Relaxed surfaces of DyNi4As2 (P42/mnm)

Miller indices refer to the conventional cell with roughly a = 7.2 Å, c = 3.7 Å. A slab's termination, or an adsorbate's site, needn't be the most stable one. Unless it was free, the lattice is the bulk crystal's, which may come from another functional.

A (221) slab (32 As, 16 Dy and 64 Ni atoms), relaxed in RPBE:
112
Lattice="10.5636 0 0 0.4177 18.0492 0 0 0 23.9022" pbc="T T F"
As 6.993 15.816 7.739
As 1.456 6.741 7.771
Dy 10.819 17.943 7.875
As 2.921 16.901 8.544
As 0.304 2.715 8.555
As 8.002 7.796 8.677
Ni 2.28 8.765 8.741
As 5.772 11.823 8.665
Ni 9.2 15.52 8.667
Ni 7.892 17.844 8.675
Ni 1.835 4.619 8.821
Dy 9.488 5.28 8.831
Ni 3.603 6.411 8.757
Ni 10.399 8.129 8.832
Ni 7.341 13.698 8.787
Dy 4.379 14.387 8.811
Ni 5.37 17.245 8.78
Ni 8.542 2.115 8.881
Ni 3.456 11.214 8.942
Ni 1.183 15.229 8.867
Ni 6.288 6.139 8.958
Ni 5.976 1.771 9.204
As 6.95 3.886 9.238
Ni 0.89 10.832 9.23
As 1.87 12.947 9.221
Ni 10.114 13.208 9.182
Ni 4.638 4.15 9.253
Dy 2.786 1.566 9.684
Dy 8.24 10.566 9.653
As 4.262 8.34 9.87
As 9.565 17.252 10.243
Ni 10.222 1.329 10.575
Ni 6.492 8.044 10.588
Ni 5.167 10.415 10.593
Ni 1.393 17.052 10.574
As 10.677 9.357 10.837
As 8.47 13.268 10.838
Dy 7.034 15.834 10.812
As 5.177 0.334 10.863
Ni 0.615 3.671 10.898
As 2.978 4.258 10.865
Dy 1.608 6.838 10.907
Ni 8.997 7.605 10.936
Ni 2.612 9.887 10.95
Ni 6.11 12.782 10.916
Ni 10.24 15.047 10.936
Ni 3.899 16.66 10.873
Ni 7.617 0.923 10.96
Ni 4.729 6.123 10.974
Ni 2.217 14.613 11.149
Ni 8.55 3.316 11.159
Ni 7.3 5.589 11.206
Ni 3.507 12.367 11.194
As 9.635 5.384 11.732
As 4.542 14.462 11.74
Dy 0.42 12.105 11.937
Dy 5.489 3.092 11.965
As 1.366 0.735 12.162
As 6.837 9.813 12.17
Ni 2.402 2.83 12.708
Ni 9.172 9.609 12.696
Ni 7.922 11.882 12.743
Ni 3.691 0.585 12.753
Ni 1.18 9.074 12.928
Ni 8.854 14.274 12.942
Ni 6.232 0.15 12.966
Ni 10.362 2.416 12.986
Ni 3.297 5.31 12.952
Ni 7.475 7.593 12.966
Dy 4.301 8.36 12.995
As 2.93 10.939 13.037
Ni 5.294 11.526 13.005
As 0.731 14.863 13.039
Ni 2.427 16.587 13.029
As 8.002 1.93 13.064
As 5.795 5.84 13.065
Dy 9.856 17.413 13.09
Ni 0.742 4.783 13.309
Ni 9.98 7.153 13.314
Ni 6.25 13.868 13.327
Ni 4.933 16.195 13.328
As 7.325 15.995 13.659
As 1.646 6.857 14.032
Dy 8.232 4.631 14.249
Dy 3.123 13.631 14.218
Ni 1.27 11.047 14.65
Ni 6.358 1.989 14.72
As 4.038 2.251 14.681
Ni 5.019 4.366 14.672
As 9.522 11.311 14.664
Ni 10.496 13.426 14.699
Ni 10.184 9.058 14.944
Ni 2.452 3.983 14.96
Ni 7.93 13.083 15.021
Ni 5.143 18.018 15.035
Dy 1.529 0.811 15.091
Ni 9.131 1.5 15.115
Ni 6.073 7.068 15.071
Ni 2.305 8.786 15.145
Dy 6.984 9.917 15.071
Ni 4.074 10.579 15.081
Ni 0.956 16.002 15.122
As 0.136 3.375 15.237
Ni 3.628 6.432 15.162
As 8.47 7.401 15.225
Ni 8.998 15.403 15.227
Ni 7.689 17.727 15.235
As 5.604 12.483 15.348
As 3.405 16.346 15.358
Dy 6.071 15.304 16.027
As 4.452 8.456 16.131
As 9.897 17.43 16.164

A (221) slab with N added as an adsorbate (32 As, 16 Dy, 1 N and 64 Ni atoms), relaxed in RPBE with the first 63 atoms held:
113
Lattice="10.5636 0 0 0.4177 18.0492 0 0 0 23.9022" pbc="T T F"
As 1.456 6.741 6.521
As 6.993 15.816 6.489
Dy 10.819 17.943 6.625
As 0.304 2.715 7.305
As 2.921 16.901 7.294
As 8.002 7.796 7.427
As 5.772 11.823 7.415
Ni 9.2 15.52 7.417
Ni 7.892 17.844 7.425
Ni 3.603 6.411 7.507
Ni 2.28 8.765 7.491
Ni 7.341 13.698 7.537
Ni 5.37 17.245 7.53
Ni 8.542 2.115 7.631
Ni 1.835 4.619 7.571
Dy 9.488 5.28 7.581
Ni 10.399 8.129 7.582
Dy 4.379 14.387 7.561
Ni 1.183 15.229 7.617
Ni 6.288 6.139 7.708
Ni 3.456 11.214 7.692
Ni 10.114 13.208 7.932
Ni 5.976 1.771 7.954
As 6.95 3.886 7.988
Ni 4.638 4.15 8.003
Ni 0.89 10.832 7.98
As 1.87 12.947 7.971
Dy 2.786 1.566 8.434
Dy 8.24 10.566 8.403
As 4.262 8.34 8.62
As 9.565 17.252 8.993
Ni 10.222 1.329 9.325
Ni 6.492 8.044 9.338
Ni 5.167 10.415 9.343
Ni 1.393 17.052 9.324
As 5.177 0.334 9.613
Ni 0.615 3.671 9.648
As 2.978 4.258 9.615
As 10.677 9.357 9.587
As 8.47 13.268 9.588
Dy 7.034 15.834 9.562
Ni 3.899 16.66 9.623
Ni 7.617 0.923 9.71
Ni 4.729 6.123 9.724
Dy 1.608 6.838 9.657
Ni 8.997 7.605 9.686
Ni 2.612 9.887 9.7
Ni 6.11 12.782 9.666
Ni 10.24 15.047 9.686
Ni 8.55 3.316 9.909
Ni 3.507 12.367 9.944
Ni 2.217 14.613 9.899
Ni 7.3 5.589 9.956
As 9.635 5.384 10.482
As 4.542 14.462 10.49
Dy 5.489 3.092 10.715
Dy 0.42 12.105 10.687
As 1.366 0.735 10.912
As 6.837 9.813 10.92
Ni 9.172 9.609 11.446
Ni 3.691 0.585 11.503
Ni 2.402 2.83 11.458
Ni 7.922 11.882 11.493
Ni 6.24 0.129 11.738
Ni 10.362 2.427 11.721
Ni 3.288 5.323 11.696
Ni 7.475 7.595 11.716
Dy 4.299 8.361 11.745
Ni 1.178 9.075 11.68
Ni 5.293 11.516 11.748
Ni 8.833 14.284 11.692
As 8.001 1.903 11.818
As 5.796 5.849 11.807
As 2.926 10.933 11.785
As 0.727 14.844 11.773
Ni 2.418 16.573 11.75
Dy 9.862 17.397 11.836
Ni 0.741 4.789 12.055
Ni 9.976 7.155 12.065
Ni 6.234 13.866 12.072
Ni 4.93 16.216 12.092
As 7.318 15.987 12.456
As 1.641 6.861 12.783
Dy 8.219 4.618 12.997
Dy 3.121 13.608 12.956
Ni 6.359 2.105 13.446
As 4.025 2.265 13.367
Ni 5.004 4.389 13.413
Ni 1.263 11.047 13.397
As 9.516 11.321 13.419
Ni 10.493 13.436 13.453
Ni 2.446 3.983 13.704
Ni 10.171 9.063 13.692
Dy 1.514 0.836 13.839
Ni 9.164 1.506 13.835
Ni 6.071 7.065 13.822
Dy 6.989 9.907 13.822
Ni 4.076 10.564 13.822
Ni 7.922 13.081 13.764
Ni 0.935 15.967 13.848
Ni 4.648 0.01 13.948
Ni 3.624 6.44 13.907
Ni 2.3 8.785 13.899
As 0.128 3.401 13.983
As 8.47 7.392 13.974
Ni 9.007 15.433 13.981
As 3.33 16.331 14.033
As 5.603 12.463 14.071
Ni 7.699 17.822 14.204
As 4.45 8.453 14.885
Dy 6.008 15.312 14.89
As 9.975 17.467 14.908
N 6.244 17.472 15.158

A (221) slab with N added as an adsorbate (32 As, 16 Dy, 1 N and 64 Ni atoms), relaxed in RPBE with the first 63 atoms held:
113
Lattice="10.5636 0 0 0.4177 18.0492 0 0 0 23.9022" pbc="T T F"
As 1.456 6.741 6.521
As 6.993 15.816 6.489
Dy 10.819 17.943 6.625
As 0.304 2.715 7.305
As 2.921 16.901 7.294
As 8.002 7.796 7.427
As 5.772 11.823 7.415
Ni 9.2 15.52 7.417
Ni 7.892 17.844 7.425
Ni 3.603 6.411 7.507
Ni 2.28 8.765 7.491
Ni 7.341 13.698 7.537
Ni 5.37 17.245 7.53
Ni 8.542 2.115 7.631
Ni 1.835 4.619 7.571
Dy 9.488 5.28 7.581
Ni 10.399 8.129 7.582
Dy 4.379 14.387 7.561
Ni 1.183 15.229 7.617
Ni 6.288 6.139 7.708
Ni 3.456 11.214 7.692
Ni 10.114 13.208 7.932
Ni 5.976 1.771 7.954
As 6.95 3.886 7.988
Ni 4.638 4.15 8.003
Ni 0.89 10.832 7.98
As 1.87 12.947 7.971
Dy 2.786 1.566 8.434
Dy 8.24 10.566 8.403
As 4.262 8.34 8.62
As 9.565 17.252 8.993
Ni 10.222 1.329 9.325
Ni 6.492 8.044 9.338
Ni 5.167 10.415 9.343
Ni 1.393 17.052 9.324
As 5.177 0.334 9.613
Ni 0.615 3.671 9.648
As 2.978 4.258 9.615
As 10.677 9.357 9.587
As 8.47 13.268 9.588
Dy 7.034 15.834 9.562
Ni 3.899 16.66 9.623
Ni 7.617 0.923 9.71
Ni 4.729 6.123 9.724
Dy 1.608 6.838 9.657
Ni 8.997 7.605 9.686
Ni 2.612 9.887 9.7
Ni 6.11 12.782 9.666
Ni 10.24 15.047 9.686
Ni 8.55 3.316 9.909
Ni 3.507 12.367 9.944
Ni 2.217 14.613 9.899
Ni 7.3 5.589 9.956
As 9.635 5.384 10.482
As 4.542 14.462 10.49
Dy 5.489 3.092 10.715
Dy 0.42 12.105 10.687
As 1.366 0.735 10.912
As 6.837 9.813 10.92
Ni 9.172 9.609 11.446
Ni 3.691 0.585 11.503
Ni 2.402 2.83 11.458
Ni 7.922 11.882 11.493
Ni 6.233 0.132 11.717
Ni 10.366 2.423 11.733
Ni 3.296 5.317 11.702
Ni 7.473 7.597 11.715
Dy 4.299 8.362 11.746
Ni 1.193 9.084 11.679
Ni 5.292 11.518 11.746
Ni 8.865 14.292 11.69
As 8 1.935 11.802
As 5.795 5.846 11.811
As 2.931 10.944 11.785
As 0.72 14.843 11.808
Ni 2.425 16.576 11.773
Dy 9.858 17.417 11.85
Ni 0.751 4.789 12.056
Ni 9.972 7.143 12.059
Ni 6.248 13.852 12.081
Ni 4.945 16.195 12.072
As 7.345 15.977 12.431
As 1.637 6.873 12.789
Dy 8.223 4.634 12.996
Dy 3.131 13.634 12.971
As 9.543 11.215 13.298
As 4.046 2.258 13.43
Ni 5.021 4.374 13.42
Ni 1.288 11.06 13.415
Ni 6.362 1.987 13.462
Ni 10.566 13.432 13.604
Ni 2.458 3.99 13.707
Ni 10.221 8.99 13.7
Dy 1.533 0.834 13.84
Ni 6.072 7.063 13.822
Dy 6.996 9.925 13.831
Ni 4.069 10.595 13.832
Ni 5.139 18.02 13.783
Ni 9.109 1.565 13.857
Ni 3.625 6.439 13.912
Ni 2.321 8.795 13.902
Ni 8.009 13.103 13.908
Ni 0.959 16.078 13.862
As 0.139 3.399 13.979
As 8.462 7.39 13.98
Ni 7.701 17.721 13.986
As 5.624 12.494 14.081
As 3.39 16.36 14.104
Ni 8.984 15.442 14.215
Dy 6 15.341 14.783
As 4.465 8.463 14.877
N 9.351 13.832 14.863
As 9.93 17.547 14.92
